Relaxed structures: Ta8CuAuGa2

In Ta8CuAuGa2, a fraction x of the Ga atoms was replaced by Al. Every composition used one cell of 24 atoms with 4 of these sites, and the atoms and the lattice relaxed.

Ta8CuAuGa2 (P422), relaxed in r2SCAN (VASP):
{"group": "P422", "cell": {"a": 6.32, "c": 5.092}, "sites": [["Au", "1a", 0, 0, 0], ["Cu", "1d", 0.5, 0.5, 0.5], ["Ga", "1b", 0, 0, 0.5], ["Ga", "1c", 0.5, 0.5, 0], ["Ta", "8p", 0.1606, 0.3513, 0.2581]]}

Ta8CuAuGa2 (P422), relaxed in PBEsol (VASP):
{"group": "P422", "cell": {"a": 6.278, "c": 5.07}, "sites": [["Au", "1a", 0, 0, 0], ["Cu", "1d", 0.5, 0.5, 0.5], ["Ga", "1b", 0, 0, 0.5], ["Ga", "1c", 0.5, 0.5, 0], ["Ta", "8p", 0.1603, 0.3518, 0.2576]]}

Ta16Cu2Au2AlGa3 (I422), relaxed in PBEsol (VASP):
{"group": "I422", "cell": {"a": 8.896, "c": 10.126}, "sites": [["Al", "2b", 0, 0, 0.5], ["Au", "4c", 0, 0.5, 0], ["Cu", "4e", 0, 0, 0.2525], ["Ga", "2a", 0, 0, 0], ["Ga", "4d", 0, 0.5, 0.25], ["Ta", "16k", 0.0948, 0.2435, 0.1292], ["Ta", "16k", 0.0968, 0.2451, 0.6287]]}

Ta8CuAuAlGa (P422), relaxed in r2SCAN (VASP):
{"group": "P422", "cell": {"a": 6.343, "c": 5.077}, "sites": [["Al", "1c", 0.5, 0.5, 0], ["Au", "1a", 0, 0, 0], ["Cu", "1d", 0.5, 0.5, 0.5], ["Ga", "1b", 0, 0, 0.5], ["Ta", "8p", 0.1599, 0.3508, 0.2582]]}

Ta8CuAuAlGa (P422), relaxed in PBEsol (VASP):
{"group": "P422", "cell": {"a": 6.302, "c": 5.056}, "sites": [["Al", "1c", 0.5, 0.5, 0], ["Au", "1a", 0, 0, 0], ["Cu", "1d", 0.5, 0.5, 0.5], ["Ga", "1b", 0, 0, 0.5], ["Ta", "8p", 0.1595, 0.3511, 0.2582]]}

Ta16Cu2Au2Al3Ga (I422), relaxed in PBEsol (VASP):
{"group": "I422", "cell": {"a": 8.926, "c": 10.086}, "sites": [["Al", "2b", 0, 0, 0.5], ["Al", "4d", 0, 0.5, 0.25], ["Au", "4c", 0, 0.5, 0], ["Cu", "4e", 0, 0, 0.2525], ["Ga", "2a", 0, 0, 0], ["Ta", "16k", 0.0948, 0.2433, 0.1291], ["Ta", "16k", 0.097, 0.245, 0.6287]]}

Ta8CuAuAl2 (P422), relaxed in r2SCAN (VASP):
{"group": "P422", "cell": {"a": 6.364, "c": 5.058}, "sites": [["Al", "1b", 0, 0, 0.5], ["Al", "1c", 0.5, 0.5, 0], ["Au", "1a", 0, 0, 0], ["Cu", "1d", 0.5, 0.5, 0.5], ["Ta", "8p", 0.1599, 0.3508, 0.2589]]}

Ta8CuAuAl2 (P422), relaxed in PBEsol (VASP):
{"group": "P422", "cell": {"a": 6.323, "c": 5.036}, "sites": [["Al", "1b", 0, 0, 0.5], ["Al", "1c", 0.5, 0.5, 0], ["Au", "1a", 0, 0, 0], ["Cu", "1d", 0.5, 0.5, 0.5], ["Ta", "8p", 0.1595, 0.3514, 0.2583]]}
